Relaxed structures from a DFT study of Mo at the coincidence interface of Rh(111) with O-terminated α-quartz SiO2(0001)

They can include metastable forms and reference structures, such as a clean host or a free molecule. Learned potentials proposed many of the starting structures, and made any amorphous part.

A periodic cell (MoO48Rh91Si20), relaxed in r2SCAN with the first 25 atoms held:
160
Lattice="9.4058 2.3273 0 -6.7184 6.982 0 1.2485 0.1723 25.9086" pbc="T T T"
Si 6.759 2.801 22.11
Si -1.368 5.138 22.058
Si 3.538 5.823 22.062
Si 2.086 1.313 22.208
O 3.373 4.377 22.746
O -1.417 3.805 22.944
O 6.399 4.162 22.872
O -1.533 6.417 23.088
O -4.511 6.906 23.083
O 6.554 1.607 23.213
O 1.36 2.375 23.244
O 3.611 6.901 23.314
Rh -2.983 6.443 24.559
Rh 3.714 4.147 24.734
Rh -0.254 1.803 24.829
Rh 5.121 1.808 24.815
Rh 1.062 4.144 24.845
Rh 6.403 4.155 24.824
Rh -0.327 6.392 24.82
Rh 5.032 6.444 24.834
Rh 1.053 8.769 24.837
Rh 3.719 8.832 24.817
Rh 2.431 1.874 24.937
Rh -1.655 4.065 24.865
Rh 2.333 6.461 24.858
Rh 2.499 0.876 1.047
Rh 3.817 3.207 1.036
Rh 6.512 3.216 1.04
Rh -0.226 5.523 1.029
Rh 5.132 5.533 1.045
Rh 1.145 7.871 1.049
Rh -0.201 0.86 1.104
Rh -1.571 3.207 1.105
Rh 1.148 3.213 1.11
Rh -2.932 5.53 1.05
Rh 2.469 5.526 1.113
Rh -1.555 7.842 1.117
Rh 3.833 7.863 1.061
Rh 7.839 2.411 3.245
Rh -4.257 4.756 3.237
Rh -0.221 2.417 3.266
Rh 2.468 2.414 3.255
Rh 5.158 2.414 3.274
Rh -1.578 4.739 3.273
Rh 3.81 4.74 3.254
Rh 6.501 4.738 3.263
Rh 1.117 4.751 3.269
Rh -5.595 7.068 3.26
Rh -2.899 7.071 3.288
Rh -0.226 7.065 3.256
Rh 2.463 7.066 3.29
Rh 6.481 1.648 5.466
Rh 1.115 1.652 5.456
Rh 3.798 1.652 5.471
Rh -2.926 3.974 5.451
Rh -0.23 3.981 5.454
Rh 2.455 3.977 5.456
Rh 5.138 3.981 5.452
Rh 7.832 3.97 5.459
Rh -4.265 6.303 5.466
Rh -1.572 6.298 5.462
Rh 1.12 6.307 5.467
Rh 3.796 6.303 5.463
Rh 2.456 8.629 5.465
Rh -0.249 0.889 7.637
Rh -1.577 3.209 7.648
Rh 6.482 3.209 7.649
Rh -0.228 5.539 7.644
Rh 5.137 5.539 7.625
Rh 2.432 0.875 7.66
Rh 1.097 3.213 7.665
Rh 3.78 3.204 7.66
Rh -2.922 5.525 7.656
Rh 2.447 5.531 7.702
Rh -1.578 7.859 7.656
Rh 1.116 7.864 7.668
Rh 3.788 7.864 7.68
Rh -0.268 2.417 9.833
Rh 2.453 2.421 9.846
Rh 5.119 2.437 9.803
Rh 6.456 4.733 9.847
Rh 3.77 4.755 9.846
Rh -2.959 7.066 9.815
Rh -0.259 7.074 9.818
Rh 5.134 7.097 9.823
Rh 7.788 2.407 9.88
Rh -1.572 4.719 9.856
Rh 1.13 4.753 9.913
Rh -5.603 7.069 9.862
Rh 2.45 7.069 9.915
Rh 1.129 1.689 11.949
Rh -2.913 3.998 11.943
Rh -1.679 6.257 11.912
Rh 3.708 1.536 11.973
Rh 6.385 1.695 11.981
Rh -0.244 4.04 12.049
Rh 5.114 4.011 11.951
Rh 7.794 4.005 12.001
Rh 3.851 6.459 12.037
Rh 2.404 8.676 11.983
Rh 1.04 6.419 12.058
Rh 2.444 4.054 12.208
Mo -4.538 6.495 12.592
O 5.088 1.411 13.726
O 3.936 3.701 13.745
O 5.513 6.03 13.699
O 1.126 4.108 13.811
O 8.152 4.057 13.942
O 3.197 8.952 13.894
O 0.429 6.644 14.144
O -3.665 6.223 14.438
Rh -1.6 6.535 14.38
Si 4.481 2.576 14.76
Si 9.109 3.113 14.806
Si 1.211 5.385 14.828
Si -3.526 4.638 14.938
O 2.688 5.899 15.255
O -1.92 4.693 15.381
O 0.843 1.675 15.526
O 5.705 3.139 15.637
O 3.43 1.831 15.74
O 8.229 2.38 15.963
O 0.504 4.952 16.232
O 5.066 6.475 16.22
Si 2.06 1.527 16.561
Si 3.542 6.073 16.617
Si 6.789 2.529 16.676
Si -0.981 4.668 16.764
O -4.742 7.041 17.246
O -0.43 8.053 17.155
O -1.143 3.213 17.384
O 3.502 4.694 17.44
O 3.038 7.278 17.559
O 1.929 2.603 17.747
O -1.454 5.803 17.811
O 6.803 3.486 17.971
Si 3.793 8.499 18.316
Si -0.932 7.216 18.446
Si 2.613 3.846 18.497
Si 7.385 4.859 18.565
O 9.324 2.35 19.024
O 6.2 5.845 18.986
O 1.425 4.72 19.134
O -2.152 7.952 19.211
O 0.292 7.012 19.479
O 4.792 7.969 19.455
O 3.588 3.359 19.672
O -1.069 2.276 19.839
Si 5.706 6.847 20.152
Si 4.369 2.126 20.349
Si 9.118 3.276 20.335
Si 1.052 5.816 20.261
O 5.824 2.612 20.809
O 1.184 1.277 20.878
O -2.466 5.255 20.878
O 2.369 6.312 21.037
O 4.901 5.979 21.224
O 0.08 5.186 21.36
O 8.279 2.628 21.546
O 3.572 1.614 21.653

A periodic cell (MoO48Rh91Si20), relaxed in r2SCAN with the first 25 atoms held:
160
Lattice="9.4058 2.3273 0 -6.7184 6.982 0 1.2485 0.1723 25.9086" pbc="T T T"
Si 6.759 2.801 22.11
Si -1.368 5.138 22.058
Si 3.538 5.823 22.062
Si 2.086 1.313 22.208
O 3.373 4.377 22.746
O -1.417 3.805 22.944
O 6.399 4.162 22.872
O -1.533 6.417 23.088
O -4.511 6.906 23.083
O 6.554 1.607 23.213
O 1.36 2.375 23.244
O 3.611 6.901 23.314
Rh -2.983 6.443 24.559
Rh 3.714 4.147 24.734
Rh -0.254 1.803 24.829
Rh 5.121 1.808 24.815
Rh 1.062 4.144 24.845
Rh 6.403 4.155 24.824
Rh -0.327 6.392 24.82
Rh 5.032 6.444 24.834
Rh 1.053 8.769 24.837
Rh 3.719 8.832 24.817
Rh 2.431 1.874 24.937
Rh -1.655 4.065 24.865
Rh 2.333 6.461 24.858
Rh 2.506 0.87 1.048
Rh 3.824 3.202 1.036
Rh 6.519 3.211 1.04
Rh -0.219 5.518 1.03
Rh 1.153 7.863 1.047
Rh -0.193 0.852 1.107
Rh -1.561 3.2 1.103
Rh 1.155 3.206 1.113
Rh -2.923 5.523 1.054
Rh 2.477 5.519 1.114
Rh 5.141 5.526 1.05
Rh -1.547 7.837 1.118
Rh 3.843 7.857 1.061
Rh 7.856 2.397 3.242
Rh -4.238 4.742 3.244
Rh -0.206 2.404 3.27
Rh 2.485 2.403 3.258
Rh 5.176 2.4 3.274
Rh -1.56 4.723 3.275
Rh 1.131 4.739 3.27
Rh 3.823 4.73 3.261
Rh 6.515 4.721 3.269
Rh -5.578 7.056 3.262
Rh -2.883 7.056 3.288
Rh -0.209 7.051 3.254
Rh 2.478 7.055 3.289
Rh 1.139 1.63 5.47
Rh 3.822 1.625 5.471
Rh 6.51 1.629 5.461
Rh -2.907 3.955 5.453
Rh -0.206 3.958 5.46
Rh 2.476 3.951 5.461
Rh 5.166 3.953 5.455
Rh 7.86 3.951 5.464
Rh -4.242 6.286 5.47
Rh -1.549 6.278 5.468
Rh 1.144 6.288 5.467
Rh 3.818 6.277 5.461
Rh 2.482 8.613 5.469
Rh -1.558 3.187 7.635
Rh 3.828 3.197 7.636
Rh -0.194 5.511 7.647
Rh 5.166 5.518 7.64
Rh -0.204 0.857 7.668
Rh 2.464 0.857 7.672
Rh 1.122 3.187 7.679
Rh 6.524 3.182 7.667
Rh -2.894 5.503 7.667
Rh 2.471 5.501 7.702
Rh -1.552 7.837 7.665
Rh 1.149 7.84 7.657
Rh 3.814 7.817 7.658
Rh 5.151 2.417 9.804
Rh 3.79 4.734 9.849
Rh 6.49 4.706 9.842
Rh -2.901 7.053 9.808
Rh -0.203 7.053 9.819
Rh 5.163 7.061 9.822
Rh -0.185 2.376 9.917
Rh 2.473 2.398 9.894
Rh 7.833 2.391 9.881
Rh -1.529 4.676 9.853
Rh 1.163 4.733 9.914
Rh -5.569 7.076 9.906
Rh 2.482 7.055 9.954
Rh -2.86 3.937 11.94
Rh -1.581 6.253 11.897
Mo 1.118 1.528 12.021
Rh 3.785 1.574 11.95
Rh 6.488 1.671 11.992
Rh -0.172 3.954 12.045
Rh 5.119 3.952 11.951
Rh 7.812 4.003 12.037
Rh 3.863 6.334 12.042
Rh 2.485 8.628 12.027
Rh -4.223 6.291 12.077
Rh 1.068 6.363 12.073
Rh 2.449 3.922 12.264
O 5.425 6.008 13.634
O 0.476 0.44 13.692
O 5.006 1.416 13.722
O 3.916 3.74 13.757
O 1.104 4.066 13.849
O 7.857 4.377 14.025
O 0.375 6.611 14.123
O -3.716 6.217 14.285
Rh -1.681 6.528 14.342
Si 4.366 2.558 14.761
Si 8.906 3.475 14.827
Si -3.616 4.678 14.842
Si 1.149 5.372 14.842
O -2.005 4.715 15.347
O 2.62 5.896 15.263
O 3.214 1.849 15.639
O 0.584 1.921 15.744
O 5.544 3.09 15.707
O 8.112 2.448 15.818
O 4.998 6.514 16.148
O 0.42 4.964 16.235
Si 1.915 1.588 16.58
Si 3.505 6.078 16.603
Si 6.727 2.522 16.653
Si -1.08 4.695 16.737
O -4.873 7.063 17.174
O -0.396 8.026 17.153
O -1.235 3.249 17.374
O 3.492 4.696 17.427
O 2.997 7.265 17.568
O 1.974 2.58 17.838
O -1.531 5.831 17.798
O 6.792 3.472 17.951
Si 3.758 8.498 18.295
Si -0.957 7.22 18.44
Si 2.632 3.869 18.523
Si 7.348 4.852 18.559
O 9.302 2.328 19.044
O 6.154 5.815 19.003
O 1.432 4.74 19.137
O -2.164 8.001 19.182
O 4.814 7.99 19.4
O 0.244 6.997 19.497
O 3.617 3.422 19.708
O -1.079 2.27 19.815
Si 5.699 6.866 20.139
Si 4.368 2.15 20.346
Si 9.112 3.281 20.335
Si 1.043 5.821 20.27
O 5.832 2.607 20.809
O 1.178 1.282 20.88
O -2.457 5.257 20.864
O 2.36 6.319 21.047
O 4.894 6.023 21.23
O 0.086 5.175 21.375
O 3.568 1.618 21.643
O 8.281 2.642 21.557

A slab (MoO48Rh91Si20), relaxed in r2SCAN with the first 25 atoms held:
160
Lattice="9.4058 2.3273 0 -6.7184 6.982 0 0 0 39.36" pbc="T T F"
Si 6.759 2.801 15.211
Si -1.368 5.138 15.159
Si 3.538 5.823 15.162
Si 2.086 1.313 15.308
O 3.373 4.377 15.846
O -1.417 3.805 16.044
O 6.399 4.162 15.973
O -1.533 6.417 16.189
O -4.511 6.906 16.183
O 1.36 2.375 16.344
O -0.164 8.589 16.314
O 3.611 6.901 16.414
Rh -2.983 6.443 17.659
Rh 3.714 4.147 17.835
Rh -0.254 1.803 17.93
Rh 5.121 1.808 17.916
Rh 1.062 4.144 17.946
Rh 6.403 4.155 17.924
Rh -0.327 6.392 17.92
Rh 5.032 6.444 17.935
Rh -5.687 6.505 17.917
Rh 1.053 8.769 17.938
Rh 2.431 1.874 18.037
Rh -1.655 4.065 17.965
Rh 2.333 6.461 17.959
O -1.008 1.524 6.526
O 3.76 2.567 6.522
O -4.147 4.896 6.54
O 0.379 6.109 6.5
O 3.198 3.739 7.469
O -4.701 6.044 7.519
O -0.065 7.27 7.524
O -1.518 2.646 7.561
Si 0.858 6.036 8.043
Si -0.591 1.415 8.086
Si 4.125 2.56 8.099
Si -3.802 4.829 8.12
O 2.368 6.277 8.491
O 0.896 1.686 8.586
O 5.584 2.908 8.636
O -2.352 5.137 8.697
O 3.456 1.51 9.122
O 8.156 2.642 9.066
O 0.23 5.002 9.106
O 4.897 6.104 9.116
Si 1.97 1.363 9.742
Si 6.691 2.545 9.748
Si 3.394 5.959 9.691
Si -1.22 4.814 9.791
O 3.217 4.478 10.315
O -4.935 6.85 10.319
O -0.269 8.047 10.334
O -1.295 3.298 10.352
O 3.126 7.01 10.893
O 1.786 2.4 10.975
O 6.607 3.58 10.986
O -1.406 5.822 11.043
Si -5.677 6.042 11.511
Si -2.098 2.58 11.568
Si 2.478 3.737 11.56
Si -0.883 7.244 11.599
O -3.243 3.576 12.082
O 1.358 4.684 12.22
O 2.532 9.228 12.166
O -2.122 8.008 12.301
O 3.555 3.381 12.708
O -4.617 5.714 12.672
O 0.302 7.035 12.678
O -1.087 2.245 12.791
Si -3.703 4.544 13.283
Si -0.312 0.957 13.398
Si 4.353 2.175 13.425
Si 1.047 5.782 13.368
O 5.796 2.666 13.923
O 1.147 1.295 13.987
O -2.453 5.268 13.986
O 2.384 6.27 14.119
O 4.922 5.985 14.36
O 0.096 5.159 14.495
O 8.267 2.674 14.641
O 3.553 1.639 14.726
Rh 5.075 3.373 20.046
Rh 7.771 3.385 20.047
Rh 1.03 5.692 20.043
Rh 1.055 1.029 20.12
Rh 3.757 1.041 20.055
Rh -3.013 3.374 20.058
Rh -0.313 3.374 20.119
Rh 2.403 3.379 20.121
Rh -4.314 5.702 20.07
Rh -1.672 5.697 20.06
Rh 3.727 5.691 20.122
Rh -0.295 8.01 20.128
Rh 2.404 8.04 20.059
Rh -1.64 2.575 22.28
Rh 1.047 2.576 22.293
Rh 3.738 2.573 22.26
Rh 6.425 2.576 22.285
Rh 9.104 2.571 22.258
Rh -2.987 4.917 22.251
Rh -0.305 4.9 22.292
Rh 2.389 4.909 22.28
Rh 5.077 4.901 22.266
Rh -4.326 7.228 22.268
Rh -1.629 7.232 22.295
Rh 1.043 7.225 22.274
Rh 3.732 7.228 22.295
Rh -0.293 1.798 24.469
Rh 2.399 1.796 24.48
Rh 5.076 1.797 24.485
Rh -1.65 4.129 24.47
Rh 1.042 4.133 24.473
Rh 3.737 4.123 24.465
Rh 6.417 4.128 24.467
Rh -5.67 6.453 24.474
Rh -2.984 6.455 24.473
Rh -0.298 6.457 24.487
Rh 2.393 6.459 24.474
Rh 5.078 6.455 24.473
Rh 1.045 8.783 24.476
Rh 2.371 3.372 26.647
Rh 7.78 3.365 26.649
Rh 1.05 1.032 26.677
Rh 3.738 1.026 26.689
Rh -2.986 3.347 26.669
Rh -0.294 3.352 26.681
Rh 5.073 3.354 26.675
Rh -4.324 5.681 26.682
Rh -1.636 5.669 26.67
Rh 1.042 5.693 26.677
Rh 3.735 5.681 26.687
Rh -0.297 8.016 26.705
Rh 2.394 8.019 26.676
Rh 2.388 4.908 28.846
Rh -1.639 2.59 28.851
Rh 1.054 2.578 28.864
Rh 3.734 2.57 28.872
Rh 6.415 2.574 28.877
Rh 9.099 2.586 28.858
Rh -2.976 4.908 28.857
Rh -0.293 4.913 28.862
Rh 5.08 4.904 28.859
Rh -4.323 7.234 28.863
Rh -1.64 7.248 28.931
Rh 1.047 7.237 28.86
Rh 3.737 7.236 28.861
Rh -0.324 1.803 31.01
Rh 2.397 1.788 31.032
Mo 5.07 1.962 31.021
Rh 1.062 4.11 31.01
Rh 3.749 4.132 31.034
Rh 6.424 4.124 31.034
Rh -1.616 4.159 31.021
Rh -3.067 6.397 31.045
Rh -0.218 6.408 31.047
Rh 5.062 6.441 31.014
Rh -5.666 6.459 31.02
Rh 2.384 6.49 31.02
Rh 1.032 8.768 31.036
Rh -1.653 7.536 32.82

A slab (MoO48Rh91Si20, net moment 4.2 μB), relaxed in r2SCAN with the first 25 atoms held:
160
Lattice="9.4058 2.3273 0 -6.7184 6.982 0 0 0 39.36" pbc="T T F"
Si 6.759 2.801 15.211
Si -1.368 5.138 15.159
Si 3.538 5.823 15.162
Si 2.086 1.313 15.308
O 3.373 4.377 15.846
O -1.417 3.805 16.044
O 6.399 4.162 15.973
O -1.533 6.417 16.189
O -4.511 6.906 16.183
O 1.36 2.375 16.344
O -0.164 8.589 16.314
O 3.611 6.901 16.414
Rh -2.983 6.443 17.659
Rh 3.714 4.147 17.835
Rh -0.254 1.803 17.93
Rh 5.121 1.808 17.916
Rh 1.062 4.144 17.946
Rh 6.403 4.155 17.924
Rh -0.327 6.392 17.92
Rh 5.032 6.444 17.935
Rh -5.687 6.505 17.917
Rh 1.053 8.769 17.938
Rh 2.431 1.874 18.037
Rh -1.655 4.065 17.965
Rh 2.333 6.461 17.959
O -1.007 1.522 6.525
O 3.76 2.567 6.522
O -4.148 4.896 6.541
O 0.38 6.108 6.5
O 3.198 3.739 7.469
O -4.702 6.044 7.52
O -0.065 7.27 7.524
O -1.517 2.644 7.559
Si 0.859 6.036 8.043
Si -0.591 1.414 8.086
Si 4.126 2.56 8.099
Si -3.802 4.829 8.12
O 2.369 6.277 8.491
O 0.896 1.686 8.587
O 5.584 2.908 8.636
O -2.351 5.136 8.696
O 3.456 1.51 9.123
O 8.156 2.642 9.066
O 0.23 5.002 9.106
O 4.898 6.104 9.117
Si 1.97 1.363 9.743
Si 6.691 2.545 9.748
Si 3.395 5.959 9.692
Si -1.219 4.814 9.791
O 3.217 4.478 10.315
O -4.935 6.85 10.319
O -0.269 8.047 10.334
O -1.295 3.297 10.352
O 3.126 7.01 10.893
O 1.786 2.4 10.976
O 6.607 3.579 10.986
O -1.406 5.822 11.043
Si -5.677 6.042 11.511
Si -2.098 2.58 11.568
Si 2.479 3.737 11.56
Si -0.884 7.244 11.599
O -3.243 3.576 12.082
O 1.358 4.684 12.221
O 2.532 9.227 12.166
O -2.123 8.008 12.301
O 3.555 3.381 12.708
O -4.617 5.713 12.672
O 0.302 7.034 12.678
O -1.087 2.245 12.791
Si -3.703 4.544 13.283
Si -0.312 0.957 13.398
Si 4.353 2.175 13.425
Si 1.047 5.783 13.368
O 5.796 2.665 13.923
O 1.147 1.295 13.987
O -2.453 5.268 13.986
O 2.384 6.27 14.119
O 4.922 5.984 14.36
O 0.097 5.159 14.495
O 8.267 2.674 14.642
O 3.553 1.639 14.726
Rh 5.074 3.374 20.045
Rh 7.77 3.384 20.049
Rh 1.031 5.69 20.044
Rh 1.056 1.028 20.12
Rh 3.758 1.041 20.053
Rh -3.015 3.374 20.058
Rh -0.313 3.373 20.118
Rh 2.403 3.379 20.122
Rh -4.315 5.702 20.072
Rh -1.672 5.696 20.059
Rh 3.726 5.691 20.125
Rh -0.295 8.009 20.127
Rh 2.404 8.039 20.059
Rh -1.639 2.573 22.279
Rh 1.046 2.578 22.292
Rh 3.737 2.572 22.257
Rh 6.426 2.576 22.284
Rh 9.105 2.572 22.26
Rh -2.986 4.916 22.251
Rh -0.309 4.901 22.289
Rh 2.386 4.912 22.284
Rh 5.078 4.9 22.268
Rh -4.326 7.23 22.269
Rh -1.629 7.232 22.292
Rh 1.042 7.227 22.274
Rh 3.735 7.229 22.299
Rh -0.297 1.802 24.479
Rh 2.397 1.798 24.48
Rh 5.077 1.798 24.48
Rh -1.648 4.132 24.475
Rh 1.041 4.131 24.479
Rh 3.739 4.123 24.458
Rh 6.42 4.128 24.47
Rh -5.67 6.458 24.475
Rh -2.983 6.456 24.472
Rh -0.3 6.456 24.485
Rh 2.39 6.454 24.469
Rh 5.075 6.458 24.467
Rh 1.043 8.786 24.478
Rh -2.997 3.36 26.641
Rh 2.398 3.371 26.647
Rh 2.397 8 26.648
Rh 1.041 1.035 26.676
Rh 3.731 1.032 26.684
Rh -0.298 3.35 26.688
Rh 5.081 3.356 26.677
Rh 7.768 3.357 26.679
Rh -4.333 5.687 26.684
Rh -1.638 5.677 26.689
Rh 1.044 5.682 26.68
Rh 3.736 5.683 26.679
Rh -0.29 8.015 26.702
Rh 2.391 4.912 28.848
Rh 5.077 4.905 28.85
Rh -1.632 2.583 28.893
Rh 1.045 2.572 28.893
Rh 3.731 2.58 28.855
Rh 6.414 2.578 28.876
Rh 9.103 2.59 28.889
Rh -2.985 4.904 28.854
Rh -0.299 4.916 28.875
Rh -4.319 7.233 28.869
Rh -1.642 7.235 28.887
Rh 1.052 7.236 28.859
Rh 3.737 7.234 28.854
Mo -0.297 1.805 30.931
Rh 2.358 1.78 31.044
Rh -1.607 4.122 31.046
Rh 1.042 4.106 31.035
Rh 3.697 4.133 31.012
Rh 6.447 4.144 31.037
Rh 5.09 6.426 31.014
Rh -5.696 6.476 31.033
Rh 2.409 6.489 31.013
Rh 1.039 8.827 31.045
Rh 5.085 1.909 31.056
Rh -3.08 6.413 31.054
Rh -0.21 6.401 31.06
Rh -1.646 7.236 32.869

A slab (MoO48Rh91Si20, net moment 4 μB), relaxed in r2SCAN with the first 25 atoms held:
160
Lattice="9.4058 2.3273 0 -6.7184 6.982 0 0 0 39.36" pbc="T T F"
Si 6.759 2.801 15.211
Si -1.368 5.138 15.159
Si 3.538 5.823 15.162
Si 2.086 1.313 15.308
O 3.373 4.377 15.846
O -1.417 3.805 16.044
O 6.399 4.162 15.973
O -1.533 6.417 16.189
O -4.511 6.906 16.183
O 1.36 2.375 16.344
O -0.164 8.589 16.314
O 3.611 6.901 16.414
Rh -2.983 6.443 17.659
Rh 3.714 4.147 17.835
Rh -0.254 1.803 17.93
Rh 5.121 1.808 17.916
Rh 1.062 4.144 17.946
Rh 6.403 4.155 17.924
Rh -0.327 6.392 17.92
Rh 5.032 6.444 17.935
Rh -5.687 6.505 17.917
Rh 1.053 8.769 17.938
Rh 2.431 1.874 18.037
Rh -1.655 4.065 17.965
Rh 2.333 6.461 17.959
O -1.01 1.525 6.526
O 3.762 2.565 6.52
O -4.141 4.89 6.538
O 0.378 6.111 6.5
O 3.199 3.737 7.466
O -4.698 6.04 7.513
O -0.065 7.272 7.526
O -1.518 2.647 7.562
Si 0.859 6.036 8.043
Si -0.592 1.415 8.086
Si 4.126 2.559 8.098
Si -3.799 4.827 8.118
O 2.369 6.276 8.489
O 0.897 1.685 8.584
O 5.584 2.908 8.636
O -2.351 5.137 8.698
O 3.456 1.509 9.121
O 8.156 2.642 9.066
O 0.23 5.002 9.105
O 4.898 6.103 9.115
Si 1.97 1.363 9.741
Si 6.691 2.545 9.748
Si 3.395 5.959 9.69
Si -1.219 4.814 9.792
O 3.217 4.478 10.314
O -4.935 6.85 10.318
O -0.269 8.048 10.334
O -1.294 3.297 10.352
O 3.126 7.01 10.89
O 1.785 2.401 10.974
O 6.607 3.58 10.986
O -1.404 5.822 11.043
Si -5.677 6.041 11.51
Si -2.097 2.58 11.568
Si 2.479 3.736 11.559
Si -0.883 7.244 11.599
O -3.242 3.576 12.083
O 1.359 4.684 12.22
O 2.533 9.227 12.166
O -2.122 8.007 12.302
O 3.556 3.38 12.707
O -4.617 5.713 12.671
O 0.303 7.035 12.677
O -1.086 2.245 12.791
Si -3.703 4.544 13.283
Si -0.312 0.956 13.398
Si 4.353 2.175 13.425
Si 1.047 5.782 13.367
O 5.796 2.666 13.923
O 1.147 1.294 13.987
O -2.454 5.268 13.988
O 2.384 6.27 14.119
O 4.921 5.984 14.359
O 0.096 5.159 14.494
O 8.267 2.673 14.641
O 3.553 1.64 14.726
Rh 5.074 3.373 20.044
Rh 7.77 3.383 20.048
Rh 1.03 5.691 20.043
Rh 1.055 1.028 20.12
Rh 3.757 1.041 20.055
Rh -3.015 3.374 20.057
Rh -0.313 3.373 20.117
Rh 2.403 3.378 20.123
Rh -4.314 5.702 20.07
Rh -1.672 5.696 20.06
Rh 3.726 5.69 20.123
Rh -0.296 8.009 20.129
Rh 2.404 8.038 20.06
Rh -1.641 2.572 22.276
Rh 1.044 2.581 22.291
Rh 3.737 2.571 22.263
Rh 6.425 2.576 22.286
Rh 9.105 2.572 22.259
Rh -2.988 4.916 22.251
Rh -0.308 4.901 22.289
Rh 2.39 4.91 22.285
Rh 5.079 4.901 22.264
Rh -4.328 7.227 22.267
Rh -1.629 7.23 22.293
Rh 1.042 7.225 22.277
Rh 3.732 7.229 22.296
Rh -0.3 1.8 24.474
Rh 2.4 1.799 24.469
Rh 5.078 1.796 24.482
Rh -1.652 4.131 24.473
Rh 1.041 4.128 24.471
Rh 3.733 4.126 24.459
Rh 6.418 4.129 24.468
Rh -5.671 6.454 24.476
Rh -2.985 6.453 24.472
Rh -0.301 6.455 24.486
Rh 2.391 6.461 24.479
Rh 5.077 6.455 24.473
Rh 1.044 8.784 24.48
Rh 1.058 1.043 26.644
Rh 3.738 1.028 26.681
Rh -2.985 3.347 26.667
Rh -0.298 3.344 26.686
Rh 2.384 3.362 26.666
Rh 5.06 3.362 26.651
Rh 7.766 3.356 26.678
Rh -4.331 5.683 26.685
Rh -1.632 5.677 26.689
Rh 1.046 5.671 26.655
Rh 3.73 5.687 26.687
Rh -0.291 8.014 26.701
Rh 2.397 8.019 26.677
Rh 2.392 4.904 28.849
Rh -1.642 2.593 28.867
Rh 1.056 2.578 28.859
Rh 3.737 2.572 28.86
Rh 6.429 2.575 28.894
Rh 9.096 2.576 28.887
Rh -2.983 4.911 28.866
Rh -0.292 4.915 28.87
Rh 5.076 4.9 28.852
Rh -4.324 7.236 28.86
Rh -1.646 7.231 28.866
Rh 1.047 7.248 28.894
Rh 3.738 7.233 28.866
Mo 1.046 8.795 30.945
Rh -0.313 1.782 31.03
Rh 2.348 1.802 31.019
Rh -1.653 4.103 31.028
Rh 3.742 4.116 31.014
Rh 6.45 4.13 31.032
Rh 1.059 4.152 31.014
Rh -5.71 6.438 31.034
Rh -3.025 6.42 31.047
Rh 2.385 6.469 31.027
Rh 5.055 6.473 31.022
Rh 5.091 1.879 31.068
Rh -0.244 6.451 31.075
Rh -1.674 7.246 32.936
